Relaxed structures: amorphous SiO2/HfO2 with an oxide layer of 75% Rb and 25% La

Each slab has the added oxide between SiO2 below and HfO2 above. Learned potentials melted, quenched and relaxed it. DFT then relaxed only its middle, for up to 12 steps.

A slab (Hf24La2O102Rb6Si24), relaxed in r2SCAN:
158
Lattice="10.5 0 0 0 10.5 0 0 0 30" pbc="T T F"
O 9.567 7.525 5.34
O 6.724 8.22 5.319
O 1.742 6.793 5.796
O 4.538 7.1 5.839
Si 8.147 7.855 6.108
Si 0.199 6.823 6.318
Si 5.357 8.448 6.257
O 7.968 3.675 6.488
O 10.166 5.298 6.568
Si 3.17 6.574 6.568
O 4.016 9.436 6.599
O 6.979 1.038 6.781
O 5.403 3.307 6.769
O 3.407 5.007 6.82
O 8.493 9.266 6.89
O 7.877 6.436 6.952
Si 6.842 2.643 7.116
Si 8.683 5.002 7.174
O 6.141 8.973 7.614
Si 7.304 10.127 7.602
Si 4.506 4.257 7.735
O 0.11 7.643 7.72
O 3.148 7.397 7.973
Si 3.329 9.028 8.047
O 1.824 9.548 8.297
O 5.345 5.358 8.649
O 6.963 2.756 8.726
O 3.683 3.305 8.746
O 8.854 4.557 8.747
Si 0.592 8.653 8.884
O 7.638 0.006 9.128
Rb 1.271 3.993 9.187
O 9.391 1.949 9.374
O 4.172 9.455 9.363
O 10.077 9.801 9.367
Si 8.31 3.201 9.542
Si 9.036 0.423 9.818
Si 5.495 5.915 10.123
O 5.426 7.489 10.13
O 0.789 7.702 10.187
Rb 5.029 1.571 10.487
O 6.957 5.558 10.722
Si 4.468 8.625 10.785
O 4.326 5.277 11.024
O 8.043 3.255 11.116
O 8.763 0.518 11.393
O 9.09 6.984 11.372
Si 0.037 7.673 11.618
O 3.196 8.242 11.575
O 5.591 9.411 11.774
Si 7.776 6.229 11.944
O 1.724 4.735 11.999
Si 3.385 4.726 12.154
O 10.291 9.146 12.205
O 3.779 3.182 12.368
Si 8.269 3.448 12.749
O 6.78 7.205 12.748
Si 9.131 10.142 12.692
O 0.812 7 12.862
O 1.608 1.674 13.005
O 9.812 2.995 13.044
O 8.268 5.076 12.962
Si 6.377 8.76 13.04
O 7.81 9.489 13.29
Si 1.615 5.705 13.356
Si 3.099 2.174 13.504
O 3.283 5.743 13.468
O 7.189 2.764 13.682
O 4.151 1.037 13.768
Si 0.196 1.874 13.8
O 9.816 0.509 13.854
Rb 2.61 9.245 13.94
O 5.586 8.75 14.432
O 3.007 3.129 14.81
O 1.021 5.288 14.777
O 0.5 2.164 15.338
La 5.519 2.412 15.346
O 6.037 0.406 15.979
Si 5.543 9.369 15.987
Hf 1.412 3.785 16.07
Rb 4.727 6.07 16.437
Rb 8.791 6.435 16.393
O 4.019 9.07 16.441
Rb 8.703 1.428 16.748
O 6.629 8.56 16.913
O 6.478 3.503 17.245
O 10.309 4.049 17.21
O 2.864 3.836 17.374
La 3.077 9.011 18.607
O 5.011 7.516 18.786
O 0.967 7.911 18.89
O 8.5 7.875 18.95
O 1.077 0.037 18.956
O 8.282 5.277 18.966
Hf 6.608 8.834 18.966
O 5.116 10.269 18.977
O 8.283 10.384 19.043
Hf 6.73 3.916 19.146
O 1.355 5.341 19.09
Hf 10.083 4.18 19.18
O 4.817 4.801 19.207
Hf 2.893 3.977 19.364
O 8.66 2.743 19.482
Hf 10.021 9.152 19.512
O 3.364 2.112 19.944
O 0.996 2.911 19.899
O 6.316 2.268 20.255
Hf 1.493 1.11 20.544
Hf 4.845 6.445 20.521
Hf 4.857 0.893 20.583
Hf 8.128 1.142 20.575
Hf 8.309 6.574 20.608
Hf 1.315 6.685 20.589
O 3.104 7.586 20.561
O 6.582 7.674 20.701
O 10.049 0.192 21.032
O 6.661 5.146 21.027
O 10.029 5.24 21.009
O 10.049 7.852 21.032
O 3.046 5.115 21.087
O 3.073 10.371 21.059
O 6.614 10.357 21.116
O 1.323 1.101 22.721
O 4.835 1.102 22.719
O 8.328 1.108 22.719
O 1.331 6.351 22.714
O 4.826 6.353 22.716
O 8.327 6.356 22.713
O 1.329 3.821 22.91
O 4.827 3.824 22.906
O 8.328 3.828 22.914
O 1.326 9.073 22.911
O 4.827 9.075 22.915
O 8.327 9.079 22.91
Hf 3.078 4.939 23.197
Hf 6.577 4.942 23.196
Hf 10.079 4.94 23.197
Hf 3.077 10.188 23.202
Hf 6.577 10.194 23.203
Hf 10.077 10.193 23.203
Hf 1.327 2.354 24.304
Hf 4.828 2.356 24.301
Hf 8.327 2.355 24.305
Hf 1.326 7.601 24.3
Hf 4.826 7.603 24.302
Hf 8.326 7.606 24.298
O 3.079 1.059 24.671
O 6.581 1.061 24.679
O 10.075 1.06 24.68
O 3.078 3.501 24.727
O 6.575 3.504 24.725
O 10.078 3.503 24.728
O 3.077 6.307 24.672
O 6.576 6.31 24.671
O 10.079 6.309 24.668
O 3.074 8.749 24.73
O 6.577 8.752 24.728
O 10.075 8.751 24.727

A slab (Hf24La2O102Rb6Si24), relaxed in r2SCAN:
158
Lattice="10.5 0 0 0 10.5 0 0 0 30" pbc="T T F"
O 8.241 4.316 5.457
O 5.349 4.508 5.59
O 0.232 5.026 5.576
O 10.277 2.437 5.979
O 2.716 5.594 5.99
O 0.695 7.567 6.047
Si 9.689 3.949 6.162
O 0.072 10.287 6.225
Si 6.854 4.629 6.272
O 8.18 1.117 6.419
Si 1.188 6.043 6.394
O 2.595 9.152 6.406
Si 3.985 4.705 6.515
O 5.634 1.477 6.638
Si 0.996 9.025 6.713
Si 9.772 1.103 6.777
O 3.477 3.138 6.754
O 6.851 6.189 6.782
O 5.046 8.304 7.218
Si 7.044 1.832 7.334
O 6.988 3.467 7.423
Si 4.295 1.884 7.451
Si 3.743 9.258 7.555
Si 5.669 6.847 7.721
O 3.729 0.395 7.768
O 9.613 4.097 7.79
O 4.532 5.652 7.766
O 0.929 5.877 8.005
Rb 8.292 8.964 8.136
O 0.747 9.041 8.324
O 9.845 1.242 8.428
O 7.288 1.22 8.83
O 4.702 2.615 8.835
Si 10.188 5.199 8.828
O 3.22 8.6 8.948
O 8.946 6.193 9.113
O 6.398 7.083 9.146
Si 8.687 1.475 9.631
Si 1.732 8.782 9.629
O 2.277 2.724 9.903
O 0.228 4.345 10.11
Si 7.686 6.532 10.128
Si 3.871 2.937 10.207
O 8.964 0.054 10.378
O 8.318 2.817 10.403
O 1.369 10.137 10.439
O 1.472 7.515 10.547
O 4.07 4.459 10.73
Si 0.996 3.093 10.847
O 7.274 5.184 10.836
O 0.085 1.729 11.042
O 8.251 7.748 11.045
Si 10.449 0.098 11.1
O 4.378 1.866 11.308
Si 7.753 3.807 11.606
O 6.375 3.241 12.222
Si 3.883 5.177 12.213
Si 1.508 7.182 12.205
O 2.358 5.784 12.279
O 10.128 9.539 12.271
O 1.418 3.378 12.357
Si 9.183 8.114 12.442
O 10.391 6.987 12.503
Si 5.125 2.334 12.711
O 8.863 4.068 12.68
O 4.948 6.173 12.734
Rb 4.892 9.122 12.68
O 2.144 8.325 13.096
O 3.908 3.611 13.16
O 5.415 1.219 13.734
Si 2.356 2.944 13.653
O 8.264 8.319 13.675
O 2.439 1.375 13.825
Rb 7.071 6.021 14.45
La 9.898 3.279 14.62
La 1.002 9.99 14.636
O 10.007 1.137 14.675
O 1.813 3.786 14.883
Rb 7.531 0.136 15.518
O 7.993 3.702 15.706
Rb 3.212 6.2 16.015
Rb 3.467 1.948 16.488
O 0.928 8.922 16.539
O 5.869 4.958 16.72
O 6.098 2.156 16.792
Si 6.803 3.615 16.765
O 1.969 0.358 18.388
O 7.293 3.696 18.351
O 1.94 6.879 18.391
O 4.683 0.055 18.544
O 9.963 0.15 18.547
O 1.94 3.593 18.484
O 4.648 7.154 18.512
O 7.14 7.197 18.497
Hf 0.697 8.832 18.517
O 7.17 10.465 18.489
O 9.961 3.594 18.561
O 9.955 7.046 18.552
O 4.754 3.551 18.72
Hf 5.939 1.732 18.85
Hf 5.914 5.453 18.813
Hf 0.719 1.867 18.993
Hf 0.723 5.324 18.979
Hf 5.97 8.838 19.022
Hf 3.246 0.112 20.014
Hf 8.585 0.053 20.035
Hf 8.554 3.621 20.044
Hf 3.245 7.092 20.01
Hf 8.561 7.127 20.033
O 2.138 8.854 20.003
Hf 3.307 3.596 20.088
O 7.43 1.874 20.191
O 7.397 5.343 20.228
O 2.121 1.87 20.42
O 2.118 5.331 20.402
O 7.371 8.842 20.434
O 9.895 8.849 20.431
O 4.647 1.774 20.508
O 9.905 1.848 20.539
O 9.903 5.338 20.53
O 4.641 5.411 20.473
O 4.619 8.838 20.534
O 3.493 0.094 22.183
O 8.743 0.097 22.185
O 3.495 3.601 22.184
O 8.745 3.594 22.185
O 3.494 7.096 22.184
O 8.744 7.098 22.184
O 0.771 0.094 22.381
O 6.024 0.097 22.381
O 0.775 3.595 22.38
O 6.023 3.596 22.382
O 0.773 7.091 22.381
O 6.023 7.097 22.379
Hf 4.911 1.845 22.665
Hf 10.16 1.846 22.667
Hf 4.909 5.346 22.667
Hf 10.159 5.343 22.667
Hf 4.909 8.847 22.666
Hf 10.158 8.843 22.666
Hf 2.246 0.094 23.768
Hf 7.497 0.096 23.771
Hf 2.247 3.595 23.77
Hf 7.497 3.595 23.771
Hf 2.247 7.093 23.77
Hf 7.495 7.096 23.769
O 3.543 1.847 24.136
O 8.794 1.849 24.142
O 3.543 5.348 24.142
O 8.791 5.346 24.139
O 3.544 8.845 24.141
O 8.794 8.846 24.142
O 1.102 1.845 24.193
O 6.351 1.845 24.196
O 1.1 5.343 24.197
O 6.35 5.347 24.194
O 1.102 8.844 24.191
O 6.352 8.848 24.193

A slab (Hf24La2O102Rb6Si24), relaxed in r2SCAN:
158
Lattice="10.5 0 0 0 10.5 0 0 0 30" pbc="T T F"
O 6.974 1.133 5.466
O 4.211 0.313 5.647
O 1.548 0.157 5.691
O 9.504 0.503 5.656
O 8.792 3.213 5.656
Si 8.408 1.641 6.055
O 10.424 8.464 6.184
Si 5.689 0.572 6.317
O 9.564 5.928 6.304
Si 2.854 0.858 6.363
O 3.076 2.492 6.438
Si 0.152 10.073 6.35
Si 8.686 4.574 6.601
O 7.142 5.053 6.583
O 6.045 9.573 6.811
Si 9.586 7.378 7.082
O 4.683 4.481 7.2
O 8.088 7.968 7.181
O 5.433 1.809 7.354
Si 4.251 2.934 7.499
Si 5.97 5.375 7.647
O 8.391 1.663 7.69
O 5.741 6.997 7.726
Si 6.633 8.383 7.724
O 2.651 0.529 7.973
O 0.504 2.255 8.028
O 0.215 10.229 7.986
O 9.149 4.119 8.095
Si 9.465 2.589 8.492
Si 1.196 0.878 8.607
O 10.138 7.206 8.615
O 2.832 5.611 8.935
O 3.826 2.789 9.039
O 6.43 4.784 9.083
O 6.766 9.087 9.166
Rb 3.211 8.394 9.628
Si 3.177 4.404 9.808
O 4.738 0.203 9.915
O 1.433 0.951 10.178
O 9.401 2.414 10.15
Si 9.787 6.995 10.19
O 8.21 7.354 10.278
Si 4.603 1.652 10.35
O 5.905 2.597 10.645
O 1.939 3.663 10.569
Si 6.018 4.238 10.553
Si 7.333 8.641 10.576
O 4.448 4.667 10.843
O 9.71 5.505 10.807
O 0.283 7.975 11.035
O 8.291 9.835 11.072
Si 1.905 2.153 11.176
O 3.467 1.906 11.565
O 7.093 4.781 11.566
O 6.209 8.301 11.69
Si 9.621 2.475 11.79
Si 8.613 5.271 12.071
O 0.702 2.196 12.245
O 2.138 9.152 12.487
O 8.805 1.326 12.605
O 9.213 3.806 12.568
Si 0.642 8.371 12.617
Si 8.662 10.22 12.58
Rb 2.681 5.622 12.976
O 8.502 6.409 13.108
O 10.039 9.551 13.072
Si 6.044 8.897 13.19
O 4.709 9.843 13.152
O 7.365 9.842 13.521
O 0.782 7.202 13.619
Si 3.163 9.538 13.708
Rb 5.091 2.174 14.257
O 5.909 7.811 14.363
O 2.709 0.286 14.588
O 3.408 8.265 14.723
Rb 0.244 1.4 15.185
O 4.301 5.794 15.243
Si 4.652 7.345 15.366
Rb 9.598 6.487 15.596
Rb 7.332 9.854 16.552
O 4.949 7.954 16.832
La 3.493 10.162 16.846
O 5.02 1.282 16.912
La 2.762 4.798 16.869
O 1.632 2.718 16.989
O 1.516 6.644 17.01
O 10.185 0.89 18.621
O 6.958 0.834 18.744
O 3.105 0.899 18.718
O 3.542 3.491 18.717
O 3.421 6.131 18.726
O 6.792 6.143 18.748
O 10.186 8.599 18.749
O 3.152 8.724 18.741
O 6.806 3.317 18.784
O 10.062 6.114 18.785
O 6.839 8.633 18.839
Hf 5.11 2.008 18.868
Hf 1.371 2.148 18.926
O 10.123 3.395 18.855
Hf 1.404 7.267 18.895
Hf 5.078 7.344 19.067
Hf 8.528 2.065 19.272
Hf 8.473 7.262 19.313
O 4.997 0.581 20.333
Hf 3.357 4.721 20.332
Hf 6.723 4.688 20.312
Hf 10.253 4.749 20.326
O 1.531 5.828 20.341
Hf 3.147 10.009 20.34
Hf 6.775 10 20.329
Hf 10.286 9.961 20.282
O 1.43 0.631 20.495
O 5.06 5.896 20.568
O 8.567 0.611 20.663
O 1.561 3.344 20.656
O 8.46 5.845 20.71
O 1.484 8.59 20.739
O 4.995 8.58 20.714
O 5.05 3.326 20.767
O 8.477 3.339 20.824
O 8.523 8.593 20.814
O 3.258 4.482 22.444
O 6.769 4.479 22.446
O 10.266 4.481 22.447
O 3.261 9.729 22.438
O 6.77 9.729 22.44
O 10.264 9.73 22.439
O 3.26 1.952 22.638
O 6.766 1.952 22.636
O 10.262 1.953 22.641
O 3.264 7.201 22.639
O 6.762 7.2 22.635
O 10.261 7.2 22.639
Hf 1.511 3.068 22.93
Hf 5.013 3.066 22.922
Hf 8.514 3.07 22.928
Hf 1.512 8.316 22.921
Hf 5.014 8.316 22.923
Hf 8.513 8.318 22.921
Hf 3.261 0.477 24.025
Hf 6.765 0.481 24.025
Hf 10.262 0.478 24.026
Hf 3.261 5.73 24.03
Hf 6.762 5.732 24.029
Hf 10.262 5.731 24.032
O 5.013 1.625 24.448
O 1.514 4.434 24.406
O 5.009 4.435 24.394
O 8.517 4.435 24.405
O 1.515 9.681 24.395
O 5.014 9.684 24.394
O 8.516 9.684 24.396
O 1.511 1.623 24.456
O 8.512 1.627 24.455
O 1.511 6.877 24.453
O 5.014 6.878 24.456
O 8.509 6.879 24.453

A slab (Hf24La2O102Rb6Si24), relaxed in r2SCAN:
158
Lattice="10.5 0 0 0 10.5 0 0 0 30" pbc="T T F"
O 3.003 5.303 5.489
O 2.218 7.992 5.523
O 0.328 6.162 5.722
O 0.389 10.054 5.759
O 3.948 2.685 6.043
Si 1.937 6.441 6.027
O 3.007 0.001 6.052
O 8.006 0.011 6.18
O 9.13 8.247 6.248
Si 4.059 4.326 6.335
O 5.602 4.932 6.269
Si 1.809 9.397 6.285
O 8.254 5.712 6.487
Si 9.46 9.825 6.543
Si 9.542 6.713 6.6
Si 3.913 1.186 6.762
O 5.473 0.71 6.918
Si 6.841 5.403 7.267
Si 6.946 0.243 7.424
O 2.064 6.485 7.652
O 3.537 4.511 7.816
O 1.465 8.93 7.847
O 9.767 10.467 8.033
O 6.519 6.773 8.09
O 10.076 6.903 8.127
O 3.166 1.264 8.207
O 7.048 4.171 8.322
O 6.835 9.361 8.294
O 7.665 1.368 8.375
Si 1.074 7.456 8.488
Si 9.141 1.09 9.049
Si 6.793 7.977 9.149
O 10.055 2.446 9.285
Si 3.633 4.024 9.314
O 5.042 3.364 9.678
Si 2.841 1.371 9.827
O 2.491 2.991 9.834
Si 6.606 3.717 9.836
O 1.469 7.307 10.041
O 5.296 7.932 9.95
O 3.513 5.406 10.07
O 7.913 7.78 10.244
O 8.839 0.415 10.461
O 1.592 0.678 10.601
Si 0.034 3.525 10.565
O 4.125 1.095 10.745
O 7.22 2.473 10.686
O 9.218 4.432 10.749
Si 2.279 6.112 10.797
O 1.166 4.879 10.996
O 6.762 4.912 10.957
O 6.344 10.483 11.14
Si 7.577 1.006 11.298
Si 4.707 7.855 11.468
O 0.201 2.531 11.803
Si 4.9 0.231 11.911
Si 8.144 4.913 11.871
O 3.333 6.914 11.851
Si 7.699 7.742 11.87
O 4.144 9.281 11.972
Si 1.107 1.176 12.149
O 8.476 6.417 12.35
O 6.107 7.559 12.321
O 8.499 8.978 12.427
O 0.098 0.052 12.796
O 8.118 1.054 12.813
Rb 4.692 3.469 12.874
O 2.235 1.65 13.133
O 8.141 4.047 13.199
O 5.145 0.857 13.331
Si 9.055 10.259 13.277
Rb 0.615 4.147 14.022
Rb 2.849 9.938 14.846
O 8.725 9.95 14.772
Si 7.897 3.934 14.884
O 6.449 3.239 15.037
O 9.081 2.862 15.323
La 6.777 0.922 15.541
O 8.137 5.336 15.625
Rb 6.122 7.697 16.052
Rb 10.145 8.053 16.109
Rb 3.527 2.409 16.264
O 5.016 10.461 16.545
O 1.1 0.679 16.639
Hf 10.09 1.864 16.868
O 8.505 0.706 17.003
O 0.043 3.651 17.877
La 8.26 5.099 18.193
O 3.005 9.121 18.333
O 6.245 3.795 18.382
O 6.269 6.438 18.408
O 10.354 6.398 18.387
O 6.737 9.094 18.383
O 3.137 1.133 18.549
O 3.109 3.864 18.463
O 3.066 6.349 18.494
O 10.071 9.189 18.477
O 6.523 1.118 18.598
Hf 4.844 10.334 18.627
O 10.136 1.183 18.78
Hf 1.401 10.35 18.806
Hf 1.408 5.097 18.874
Hf 8.294 10.363 18.922
Hf 4.774 5.063 18.998
O 8.4 3.559 19.915
Hf 6.533 2.512 20.027
Hf 6.617 7.729 19.992
Hf 10.073 7.729 20.001
Hf 3.085 7.788 19.981
Hf 3.115 2.448 20.081
O 4.845 8.866 20.093
Hf 10.095 2.573 20.182
O 1.347 8.874 20.25
O 1.293 3.678 20.3
O 8.332 6.387 20.347
O 8.351 8.877 20.337
O 1.422 1.099 20.507
O 4.809 1.117 20.477
O 8.293 1.127 20.549
O 4.794 3.663 20.451
O 1.35 6.34 20.496
O 4.807 6.376 20.536
O 3.081 2.259 22.178
O 6.578 2.259 22.175
O 10.079 2.261 22.175
O 3.082 7.506 22.162
O 6.585 7.51 22.161
O 10.088 7.507 22.159
O 3.085 4.977 22.361
O 6.583 4.98 22.354
O 10.084 4.979 22.359
O 3.083 10.231 22.366
O 6.582 10.233 22.369
O 10.085 10.233 22.363
Hf 1.335 6.094 22.642
Hf 4.834 6.096 22.64
Hf 8.334 6.097 22.64
Hf 1.333 0.847 22.657
Hf 4.832 0.848 22.662
Hf 8.334 0.848 22.659
Hf 3.083 8.755 23.75
Hf 10.085 8.756 23.747
Hf 3.084 3.512 23.76
Hf 6.583 3.515 23.755
Hf 10.082 3.513 23.757
Hf 6.584 8.757 23.751
O 1.329 2.214 24.132
O 4.835 2.217 24.135
O 8.331 2.219 24.131
O 1.333 7.458 24.117
O 4.837 7.463 24.113
O 8.336 7.464 24.113
O 1.333 4.657 24.175
O 4.835 4.661 24.176
O 8.33 4.663 24.174
O 1.333 9.9 24.179
O 4.83 9.904 24.184
O 8.336 9.905 24.18

A slab (Hf24La2O102Rb6Si24), relaxed in r2SCAN:
158
Lattice="10.5 0 0 0 10.5 0 0 0 29" pbc="T T F"
O 2.867 2.865 5.121
O 5.545 3.432 5.087
O 0.218 3.483 5.083
O 0.972 0.906 5.219
O 7.656 1.917 5.156
O 0.403 8.743 5.276
O 8.999 10.304 5.276
O 10.279 6.094 5.393
O 8.203 4.44 5.492
Si 1.363 2.436 5.61
Si 7.058 3.302 5.704
Si 9.795 4.607 5.843
O 2.228 7.192 5.806
Si 0.024 10.211 5.797
Si 7.805 0.562 6.021
Si 4.264 2.882 5.967
Si 0.621 7.326 6.016
O 6.435 10.212 6.017
O 4.045 9.175 6.266
O 4.459 1.349 6.496
Si 3.308 7.849 6.814
Si 5.028 10.358 6.799
O 4.31 6.599 7.104
O 1.403 2.57 7.231
O 4.238 3.925 7.224
O 6.815 3.069 7.275
O 0.079 10.281 7.435
O 10.083 4.404 7.455
O 8.265 0.832 7.566
O 2.075 5.135 7.636
O 0.199 7.421 7.601
Si 3.682 5.298 7.858
Si 1.043 3.939 8.031
O 2.537 8.238 8.203
O 5.268 10.115 8.378
Si 9.358 0.05 8.487
Si 6.889 3.432 8.797
O 8.7 9.055 8.757
Si 1.114 7.851 8.903
O 6.678 5.018 9.07
O 8.338 3.053 9.426
O 3.949 5.623 9.425
O 5.764 2.581 9.605
O 0.92 3.577 9.568
O 0.841 9.15 9.843
O 9.793 0.617 9.941
Si 5.316 9.566 9.889
O 1.038 6.653 9.988
O 4.365 8.3 10.147
Si 8.189 8.489 10.17
O 8.098 6.879 10.301
O 6.75 9.125 10.427
Si 7.021 5.687 10.504
Si 4.226 6.714 10.611
O 5.042 0.384 10.858
Si 5.789 1.856 11.046
Si 8.402 3.086 11.037
Si 10.466 9.946 10.97
Si 0.919 3.378 11.175
O 5.701 6.297 11.206
O 9.152 9.014 11.358
O 7.714 4.547 11.468
O 7.367 1.896 11.555
Si 1.403 6.423 11.603
O 3.022 6.712 11.641
O 1.955 2.34 11.701
O 9.853 2.961 11.671
O 1.09 4.839 11.833
O 4.917 2.55 12.16
O 0.723 10.371 12.274
La 3.013 0.469 12.591
O 0.624 7.198 12.729
O 3.895 4.715 13.434
Rb 8.576 7.028 13.422
Si 4.497 3.293 13.602
O 3.743 9.246 13.821
O 3.556 2.08 14.241
Rb 8.026 1.956 14.344
Rb 1.511 4.315 14.559
O 5.728 3.215 14.688
Rb 1.145 8.767 14.895
O 5.994 0.579 15.503
Rb 5.232 5.685 15.606
La 5.062 9.14 15.57
Hf 4.658 2.013 16.134
O 3.4 0.33 16.315
O 7.144 7.801 16.333
O 3.353 3.634 16.412
Rb 8.037 0.147 17.209
O 6.283 2.557 17.63
O 9.475 8.554 17.83
O 9.274 2.35 17.858
O 6.761 5.38 17.937
O 9.277 5.4 17.905
O 1.591 5.65 17.979
Hf 8.041 7.107 17.951
O 1.68 8.826 17.978
O 4.256 8.811 17.995
O 4.106 5.69 18.121
Hf 2.913 0.016 18.205
O 3.811 1.948 18.242
Hf 2.895 3.986 18.261
Hf 7.915 3.763 18.37
Hf 2.733 7.229 18.612
O 1.135 0.569 18.889
O 6.4 0.258 19.341
O 1.191 3.531 19.3
O 6.601 7.455 19.381
Hf 0.025 8.953 19.424
Hf 5.426 2.036 19.502
Hf 10.344 1.958 19.501
Hf 0.099 5.484 19.483
Hf 5.506 5.547 19.565
Hf 5.443 9.074 19.658
O 6.603 3.706 19.918
O 1.278 7.23 19.945
O 3.91 0.075 20.023
O 9.382 0.153 20.023
O 9.233 3.808 20.03
O 4.084 3.853 19.965
O 9.273 7.157 19.963
O 4.111 7.249 20.109
O 5.2 1.976 21.671
O 10.451 1.977 21.672
O 5.202 5.478 21.673
O 10.453 5.477 21.674
O 5.202 8.976 21.673
O 10.452 8.976 21.672
O 2.673 1.975 21.867
O 7.924 1.974 21.866
O 2.673 5.473 21.868
O 7.924 5.473 21.868
O 2.674 8.972 21.868
O 7.923 8.974 21.868
Hf 3.787 0.224 22.155
Hf 9.037 0.224 22.155
Hf 3.787 3.723 22.156
Hf 9.039 3.723 22.156
Hf 3.788 7.223 22.157
Hf 9.038 7.225 22.156
Hf 1.201 1.972 23.256
Hf 6.451 1.972 23.256
Hf 1.201 5.472 23.259
Hf 6.452 5.472 23.258
Hf 1.202 8.971 23.258
Hf 6.452 8.972 23.256
O 5.155 0.227 23.629
O 10.406 0.226 23.629
O 5.156 3.726 23.628
O 10.405 3.726 23.63
O 5.155 7.226 23.631
O 10.405 7.228 23.632
O 2.347 0.222 23.678
O 7.597 0.222 23.679
O 2.347 3.722 23.682
O 7.597 3.722 23.68
O 2.346 7.22 23.681
O 7.596 7.221 23.68

A slab (Hf24La2O102Rb6Si24), relaxed in r2SCAN:
158
Lattice="10.5 0 0 0 10.5 0 0 0 29" pbc="T T F"
O 1.528 5.65 5.018
O 10.086 7.745 5.117
O 2.357 2.89 5.219
O 7.409 8.107 5.205
O 4.692 8.739 5.158
O 2.846 0.21 5.266
O 0.362 1.265 5.293
O 3.949 4.829 5.643
O 2.122 8.178 5.637
Si 0.961 7.053 5.699
O 8.904 10.155 5.687
Si 1.901 1.433 5.781
Si 2.369 4.428 5.772
Si 8.849 8.543 5.838
O 8.444 2.309 5.918
O 6.804 4.389 5.931
Si 3.306 9.261 5.865
Si 5.981 8.136 5.969
Si 9.491 1.085 6.138
Si 5.364 5.053 6.412
O 5.612 6.641 6.452
Si 8.04 3.655 6.742
O 9.398 4.539 6.994
Rb 5.17 1.628 7.053
O 1.598 4.3 7.228
O 0.579 6.617 7.216
O 6.166 9.104 7.277
O 1.927 1.31 7.414
O 8.875 8.168 7.412
O 3.611 9.394 7.464
O 9.86 1.13 7.726
Si 0.256 5.11 7.732
O 5.057 4.369 7.843
O 7.438 3.297 8.219
Si 4.966 9.235 8.355
Si 0.757 1.27 8.53
Si 9.12 8.095 8.996
Si 6.146 3.968 9.074
O 4.852 7.864 9.151
O 10.49 5.147 9.323
O 5.205 10.488 9.332
O 0.863 2.574 9.44
O 8.108 6.913 9.366
O 0.189 7.925 9.539
O 0.789 0.031 9.568
O 8.483 9.474 9.569
O 5.285 2.856 9.863
O 6.657 5.111 9.981
O 2.877 7.231 10.642
Si 4.491 7.641 10.731
Si 7.38 6.441 10.791
Si 1.284 7.659 10.769
Si 1.324 2.741 11.009
O 2.871 3.132 11.03
Si 10.172 5.225 10.962
Si 5.29 10.451 11.001
Si 8.155 9.451 11.172
Si 0.503 10.419 11.187
O 5.753 6.838 11.31
Si 4.48 2.838 11.353
O 8.641 5.452 11.412
O 4.488 9.115 11.449
O 6.849 10.39 11.439
O 4.521 1.19 11.624
O 0.303 3.857 11.584
O 0.604 6.433 11.574
O 7.963 7.928 11.641
O 1.308 9.064 11.62
O 1.079 1.313 11.783
O 9.488 10.221 11.756
O 5.05 3.711 12.484
Rb 7.646 3.284 13.591
Rb 3.592 0.204 14.386
Rb 2.777 4.736 14.357
Rb 0.582 8.116 14.477
O 10.102 4.244 15.057
O 7.336 5.413 15.256
O 2.439 2.394 15.626
O 0.977 10.436 15.949
O 8.376 1.681 15.984
O 5.333 1.554 16.063
O 4.243 6.259 16.188
Rb 7.44 9.17 16.165
Hf 9.087 5.264 16.327
La 0.185 2.251 16.368
O 2.541 8.383 16.508
O 9.861 7.139 16.599
Hf 5.995 5.467 16.746
Hf 3.72 2.247 17.097
Si 1.912 9.765 17.07
Hf 6.946 2.084 17.217
O 5.382 3.597 17.494
O 7.738 4.165 17.494
O 6.928 6.945 17.527
O 3.121 0.268 17.605
O 10.245 4.231 17.783
Hf 3.42 7.04 17.841
O 2.948 3.996 17.902
O 6.593 0.364 18.24
O 1.018 9.415 18.419
Hf 10.146 7.604 18.469
O 1.539 6.446 18.611
O 4.558 8.514 18.619
O 8.632 8.932 18.747
O 1.196 2.121 18.845
O 4.847 5.863 18.778
O 8.324 2.073 19.049
Hf 1.368 4.344 19.124
O 4.463 1.922 19.182
O 8.938 6.214 19.18
Hf 8.554 4.112 19.414
Hf 4.767 10.383 19.382
Hf 4.689 3.961 19.523
Hf 8.148 0.145 19.733
La 6.701 7.206 19.727
Hf 1.312 0.467 19.892
O 6.635 4.411 20.219
O 10.246 4.155 20.399
O 2.965 4.339 20.411
O 6.463 9.688 20.405
O 3.027 10.064 20.361
O 10.044 10.254 20.402
O 1.293 0.652 22.014
O 4.794 0.65 22.016
O 8.296 0.653 22.015
O 1.296 5.9 22.014
O 4.795 5.901 22.011
O 8.294 5.903 22.013
O 1.299 3.374 22.21
O 4.797 3.374 22.211
O 8.297 3.376 22.209
O 1.301 8.625 22.212
O 4.797 8.624 22.212
O 8.297 8.626 22.21
Hf 3.047 4.489 22.498
Hf 6.547 4.489 22.497
Hf 10.048 4.489 22.496
Hf 3.05 9.739 22.501
Hf 6.547 9.74 22.5
Hf 10.049 9.739 22.498
Hf 1.297 1.902 23.599
Hf 4.797 1.904 23.6
Hf 8.297 1.904 23.599
Hf 1.298 7.152 23.598
Hf 4.797 7.151 23.598
Hf 8.296 7.153 23.598
O 3.045 0.611 23.971
O 6.547 0.611 23.971
O 10.047 0.607 23.971
O 10.047 3.048 24.021
O 3.047 3.052 24.028
O 6.548 3.051 24.025
O 3.049 5.86 23.968
O 6.545 5.86 23.968
O 10.046 5.857 23.968
O 3.048 8.301 24.03
O 6.547 8.3 24.026
O 10.048 8.297 24.021
